Relaxed surfaces of ZrSiSe (P4/nmm)

Miller indices refer to the conventional cell with roughly a = 3.6 Å, c = 8.3 Å. A slab's termination, or an adsorbate's site, needn't be the most stable one. Unless it was free, the lattice is the bulk crystal's, which may come from another functional.

A (001) slab (4 Se, 4 Si and 4 Zr atoms), relaxed in PBEsol:
12
Lattice="3.59 0 0 0 3.59 0 0 0 29.7026" pbc="T T F"
Se 2.692 2.692 7.444
Zr 0.897 0.897 8.546
Si 2.692 0.897 10.677
Si 0.897 2.692 10.677
Zr 2.692 2.692 12.826
Se 0.897 0.897 13.836
Se 2.692 2.692 15.866
Zr 0.897 0.897 16.877
Si 2.692 0.897 19.026
Si 0.897 2.692 19.026
Zr 2.692 2.692 21.157
Se 0.897 0.897 22.258

A (111) slab (10 Se, 10 Si and 10 Zr atoms), relaxed in PBEsol:
30
Lattice="5.077 0 0 2.5385 8.7488 0 0 0 25.9017" pbc="T T F"
Se 2.539 2.56 7.558
Zr 5.077 1.719 7.78
Si 3.815 8.047 8.131
Si 6.339 8.046 8.131
Se 5.077 4.685 8.229
Zr 2.538 5.57 8.708
Zr 2.539 1.007 9.975
Se 5.077 1.995 10.325
Si 3.801 7.299 10.499
Si 6.353 7.299 10.499
Se 2.538 3.885 10.764
Zr 5.077 4.844 11.062
Zr 5.077 0.216 12.405
Se 2.538 1.201 12.667
Si 3.813 6.539 12.951
Si 6.341 6.539 12.951
Se 5.077 3.129 13.235
Zr 2.538 4.114 13.497
Zr 5.077 8.234 14.84
Se 5.077 0.445 15.138
Si 3.801 5.779 15.403
Si 6.353 5.779 15.403
Se 2.539 2.335 15.577
Zr 5.077 3.323 15.927
Zr 2.538 7.508 17.194
Se 5.077 8.393 17.673
Si 3.815 5.032 17.77
Si 6.339 5.031 17.77
Zr 2.538 2.611 18.122
Se 5.077 1.769 18.344

A (101) slab (10 Se, 10 Si and 10 Zr atoms), relaxed in PBEsol:
30
Lattice="3.59 0 0 0 9.1096 0 0 0 30.6523" pbc="T T F"
Se 2.692 1.977 7.413
Si 2.692 7.246 7.905
Zr 0.897 0.344 8.664
Zr 2.692 4.615 8.758
Si 0.897 6.667 9.473
Se 0.897 3.016 9.965
Se 2.692 0.447 10.738
Si 2.692 5.926 11.199
Zr 2.692 3.245 12.014
Zr 0.897 7.92 12.028
Si 0.897 5.236 12.838
Se 0.897 1.594 13.251
Se 2.692 8.136 14.087
Si 2.692 4.51 14.51
Zr 2.692 1.819 15.311
Zr 0.897 6.497 15.341
Si 0.897 3.806 16.142
Se 0.897 0.18 16.565
Se 2.692 6.721 17.401
Si 2.692 3.079 17.815
Zr 2.692 0.396 18.624
Zr 0.897 5.071 18.638
Si 0.897 2.39 19.453
Se 0.897 7.869 19.914
Se 2.692 5.3 20.687
Si 2.692 1.649 21.179
Zr 0.897 3.701 21.894
Zr 2.692 7.971 21.988
Si 0.897 1.07 22.747
Se 0.897 6.339 23.239

A (212) slab (14 Se, 14 Si and 14 Zr atoms), relaxed in PBEsol:
42
Lattice="8.0274 0 0 1.6055 8.967 0 0 0 25.4749" pbc="T T F"
Se 8.452 7.258 7.409
Si 7.719 1.944 7.938
Zr 2.653 8.447 8.153
Zr 8.511 4.49 8.647
Si 1.994 2.136 8.686
Se 5.201 7.941 8.77
Se 2.898 5.607 8.873
Zr 6.007 0.118 9.366
Si 4.391 2.444 9.362
Si 6.809 2.741 10.072
Zr 5.183 5.042 10.128
Se 7.602 6.262 10.424
Se 1.956 8.416 10.602
Zr 2.819 0.664 10.911
Si 1.196 3.001 10.861
Zr 2.006 5.621 11.55
Si 3.617 3.28 11.606
Se 5.233 0.052 11.974
Se 4.417 6.855 11.959
Zr 7.608 1.312 12.423
Si 6.001 3.589 12.365
Si 8.448 3.885 13.109
Zr 6.842 6.162 13.052
Se 2.005 0.619 13.516
Se 9.217 7.422 13.501
Zr 4.415 1.853 13.925
Si 2.805 4.194 13.869
Si 5.226 4.473 14.613
Zr 3.603 6.81 14.563
Se 6.072 8.025 14.873
Se 6.847 1.212 15.05
Zr 1.239 2.432 15.347
Si 7.64 4.733 15.403
Si 2.031 5.029 16.113
Zr 8.442 7.356 16.108
Se 3.524 1.866 16.602
Se 2.826 8.5 16.704
Zr 5.938 2.983 16.827
Si 4.428 5.338 16.788
Zr 5.374 7.994 17.322
Si 6.73 5.529 17.537
Se 5.997 0.216 18.066

A (113) slab (12 Se, 12 Si and 12 Zr atoms), relaxed in PBEsol:
36
Lattice="5.077 0 0 2.5385 11.3178 0 0 0 26.7709" pbc="T T F"
Se 5.077 3.182 7.559
Zr 2.539 3.805 8.326
Si 3.814 6.22 8.79
Si 6.34 6.22 8.79
Se 2.538 1.339 9.316
Zr 2.538 8.51 9.432
Se 5.077 9.28 9.544
Zr 5.077 2.136 10.038
Si 1.284 4.55 10.633
Si 3.793 4.55 10.633
Se 2.538 10.939 11.091
Zr 5.077 6.963 11.197
Zr 2.539 0.36 11.859
Se 2.538 7.691 11.866
Si 1.265 2.793 12.475
Si 3.812 2.793 12.475
Se 5.077 9.214 13.018
Zr 2.538 5.215 13.059
Zr 2.538 9.949 13.711
Se 5.077 5.951 13.753
Si 1.274 1.054 14.296
Si 3.803 1.054 14.296
Zr 5.077 3.486 14.911
Se 2.538 7.474 14.905
Zr 5.077 8.202 15.574
Se 2.539 4.225 15.68
Si 3.793 10.614 16.138
Si 6.361 10.614 16.138
Zr 2.539 1.711 16.733
Se 5.077 5.884 17.226
Zr 2.538 6.654 17.339
Se 5.077 2.508 17.455
Si 3.814 8.944 17.981
Si 6.34 8.944 17.981
Zr 5.077 0.041 18.445
Se 2.538 0.665 19.212

A (112) slab (10 Se, 10 Si and 10 Zr atoms), relaxed in PBEsol:
30
Lattice="5.077 0 0 0 9.7915 0 0 0 24.794" pbc="T T F"
Se 0 4.062 7.444
Zr 2.538 4.759 8.109
Si 1.25 7.216 8.152
Si 3.827 7.216 8.152
Zr 2.538 9.58 8.338
Se 0 0.623 8.357
Se 2.538 2.496 9.531
Zr 0 3.367 10.096
Si 1.277 5.892 10.259
Si 3.799 5.892 10.259
Zr 0 8.389 10.368
Se 2.538 9.244 10.886
Se 0 1.172 11.739
Zr 2.538 2.036 12.282
Si 1.257 4.527 12.397
Si 3.82 4.527 12.397
Zr 2.538 7.017 12.512
Se 0 7.881 13.056
Se 2.538 9.601 13.908
Zr 0 0.664 14.426
Si 1.277 3.161 14.535
Si 3.799 3.161 14.535
Zr 0 5.686 14.698
Se 2.538 6.557 15.263
Se 0 8.43 16.437
Zr 2.538 9.265 16.456
Si 1.25 1.837 16.642
Si 3.827 1.837 16.642
Zr 2.538 4.294 16.685
Se 0 4.991 17.35

A (313) slab (20 Se, 20 Si and 20 Zr atoms), relaxed in PBEsol:
60
Lattice="9.1096 0 0 -1.4148 11.264 0 0 0 26.2852" pbc="T T F"
Se 0.526 9.811 7.43
Si 5.852 9.986 7.956
Zr 0.351 0.407 8.414
Se 0.494 6.33 8.449
Zr 3.205 10.183 8.73
Si 5.818 6.48 8.941
Si 6.665 0.809 9.023
Se 3.091 1.052 9.237
Zr 8.018 8.392 9.195
Se 0.409 2.904 9.384
Zr 3.189 6.735 9.752
Si 5.245 8.643 9.939
Si 5.939 2.993 9.971
Zr 7.95 5.014 10.201
Se 1.603 8.797 10.371
Zr 3.228 3.223 10.777
Se -0.924 10.672 10.756
Si 5.22 5.225 10.96
Si 4.53 10.866 11.058
Zr 7.975 1.575 11.353
Se 1.593 5.335 11.383
Se 8.136 7.301 11.681
Zr 1.811 11.109 11.786
Si 5.248 1.809 12.073
Si 4.498 7.417 12.09
Zr 6.48 9.371 12.416
Se 1.583 1.914 12.458
Se 8.133 3.913 12.71
Zr 1.817 7.658 12.868
Si 4.519 3.997 13.13
Si 3.797 9.633 13.155
Zr 6.499 5.972 13.417
Se 0.183 9.717 13.575
Se 8.148 0.453 13.827
Zr 1.836 4.259 13.869
Si 4.483 0.557 14.213
Si 3.818 6.213 14.195
Zr 6.505 2.521 14.499
Se 0.18 6.33 14.604
Zr 1.755 0.791 14.933
Se 6.723 8.295 14.903
Si 3.786 2.764 15.227
Si 3.096 8.405 15.325
Se 0.13 2.959 15.529
Zr 5.088 10.407 15.508
Se 6.713 4.833 15.914
Zr 0.366 8.616 16.085
Si 3.071 4.987 16.346
Si 2.377 10.638 16.314
Zr 5.127 6.895 16.533
Se -1.203 10.727 16.901
Se 6.64 1.314 17.048
Zr 0.298 5.238 17.09
Si 3.066 1.557 17.262
Si 2.498 7.15 17.345
Zr 5.111 3.447 17.555
Se 7.822 7.3 17.836
Zr 0.27 1.959 17.871
Si 2.464 3.645 18.329
Se 7.79 3.82 18.855

A (201) slab (12 Se, 12 Si and 12 Zr atoms), relaxed in PBEsol:
36
Lattice="3.59 0 0 0 17.1253 0 0 0 25.5306" pbc="T T F"
Si 2.692 16.901 7.728
Se 2.692 11.774 7.987
Zr 0.897 1.852 8.303
Se 0.897 4.678 8.322
Zr 2.692 14.372 8.977
Si 2.692 8.145 9.133
Si 0.897 16.506 9.376
Zr 0.897 10.354 9.533
Se 2.692 2.459 10.127
Zr 2.692 5.49 10.229
Se 0.897 13.101 10.482
Si 0.897 7.711 10.724
Si 2.692 16.107 11.208
Se 2.692 10.798 11.563
Zr 0.897 1.079 11.663
Se 0.897 4.238 11.945
Zr 2.692 13.653 12.467
Si 2.692 7.305 12.556
Si 0.897 15.749 12.975
Zr 0.897 9.4 13.064
Se 2.692 1.691 13.586
Zr 2.692 4.85 13.868
Se 0.897 12.256 13.967
Si 0.897 6.947 14.323
Si 2.692 15.343 14.807
Se 2.692 9.953 15.049
Zr 0.897 0.439 15.302
Se 0.897 3.469 15.403
Zr 2.692 12.7 15.997
Si 2.692 6.548 16.155
Si 0.897 14.909 16.398
Zr 0.897 8.682 16.553
Se 2.692 1.251 17.209
Zr 2.692 4.077 17.228
Se 0.897 11.279 17.544
Si 0.897 6.152 17.803

A (312) slab (20 Se, 20 Si and 20 Zr atoms), relaxed in PBEsol:
60
Lattice="9.7915 0 0 4.5265 10.0578 0 0 0 26.4912" pbc="T T F"
Se 7.026 0.429 7.4
Si 0.737 1.636 8.383
Si 8.006 6.748 8.427
Zr 9.133 9.185 8.444
Se 5.713 3.627 8.467
Zr 13.591 9.252 8.527
Se 11.22 7.696 9.063
Si 6.503 9.812 9.324
Zr 7.848 2.245 9.381
Si 9.127 4.796 9.407
Zr 3.205 2.284 9.454
Se 4.465 6.85 9.482
Se 5.355 0.879 10.259
Si 10.449 2.942 10.442
Zr 6.574 5.362 10.424
Zr 11.635 5.493 10.539
Si 7.822 7.93 10.512
Se 12.872 10.019 10.853
Se 4.015 4.05 11.289
Si 1.976 1.025 11.576
Si 9.117 6.056 11.578
Zr 5.294 8.525 11.595
Zr 10.34 8.611 11.605
Se 7.07 3.066 11.865
Se 12.524 7.196 12.428
Zr 4.488 1.709 12.69
Zr 9.267 1.673 12.723
Si 10.45 4.205 12.716
Si 7.808 9.226 12.708
Se 5.775 6.205 12.915
Se 6.649 0.298 13.576
Si 1.973 2.298 13.775
Zr 3.156 4.83 13.768
Zr 7.936 4.795 13.801
Si 9.142 7.335 13.783
Se 4.426 9.366 14.064
Se 5.354 3.438 14.626
Si 3.307 0.447 14.913
Si 10.448 5.479 14.915
Zr 6.611 7.95 14.886
Zr 11.656 8.036 14.897
Se 8.409 2.453 15.202
Se 4.079 6.542 15.639
Zr 0.789 1.01 15.952
Si 1.975 3.561 16.049
Si 9.128 8.632 15.979
Zr 5.85 1.141 16.067
Se 7.069 5.625 16.232
Zr 9.219 4.219 17.037
Se 12.485 9.711 17.009
Si 3.297 1.708 17.084
Zr 4.576 4.259 17.11
Si 10.447 6.75 17.168
Se 5.73 8.865 17.428
Se 6.711 2.876 18.024
Zr 3.359 7.31 17.965
Zr 7.818 7.376 18.047
Si 11.687 4.867 18.109
Si 8.944 9.813 18.064
Se 5.398 6.074 19.091

A (211) slab (14 Se, 14 Si and 14 Zr atoms), relaxed in PBEsol:
42
Lattice="8.0274 0 0 -3.211 8.5249 0 0 0 25.6335" pbc="T T F"
Se 3.652 6.052 7.366
Si 5.259 0.998 7.818
Zr 3.716 3.175 8.194
Zr -2.155 7.092 8.31
Si 7.62 0.97 8.519
Se 6.107 4.225 8.586
Se 0.368 6.442 8.879
Si 1.999 1.148 9.152
Zr 2.777 7.502 9.617
Zr 0.382 3.416 9.707
Si 4.415 1.291 10.057
Se 2.789 4.552 10.237
Se 5.177 6.65 10.733
Si 6.82 1.434 10.839
Zr 5.217 3.728 11.237
Zr -0.403 7.815 11.219
Si 1.203 1.572 11.619
Se -0.399 4.871 11.83
Se 2.008 7.007 12.183
Si 3.601 1.723 12.427
Zr 2.028 3.994 12.78
Zr 4.394 8.159 12.854
Si 6.032 1.905 13.207
Se 4.414 5.146 13.45
Se -1.206 7.282 13.804
Si 0.402 2.056 14.014
Zr -1.203 4.339 14.415
Zr 1.205 8.425 14.396
Si 2.813 2.195 14.795
Se 1.245 5.503 14.9
Se 3.633 7.601 15.396
Si 5.218 2.338 15.576
Zr 1.224 0.213 15.926
Zr 3.645 4.652 16.017
Si -0.394 2.481 16.481
Se -1.974 5.712 16.755
Se 0.315 7.928 17.047
Si 2.013 2.658 17.115
Zr 0.55 5.062 17.324
Zr 5.917 0.453 17.439
Si 4.374 2.631 17.815
Se 2.77 6.101 18.267
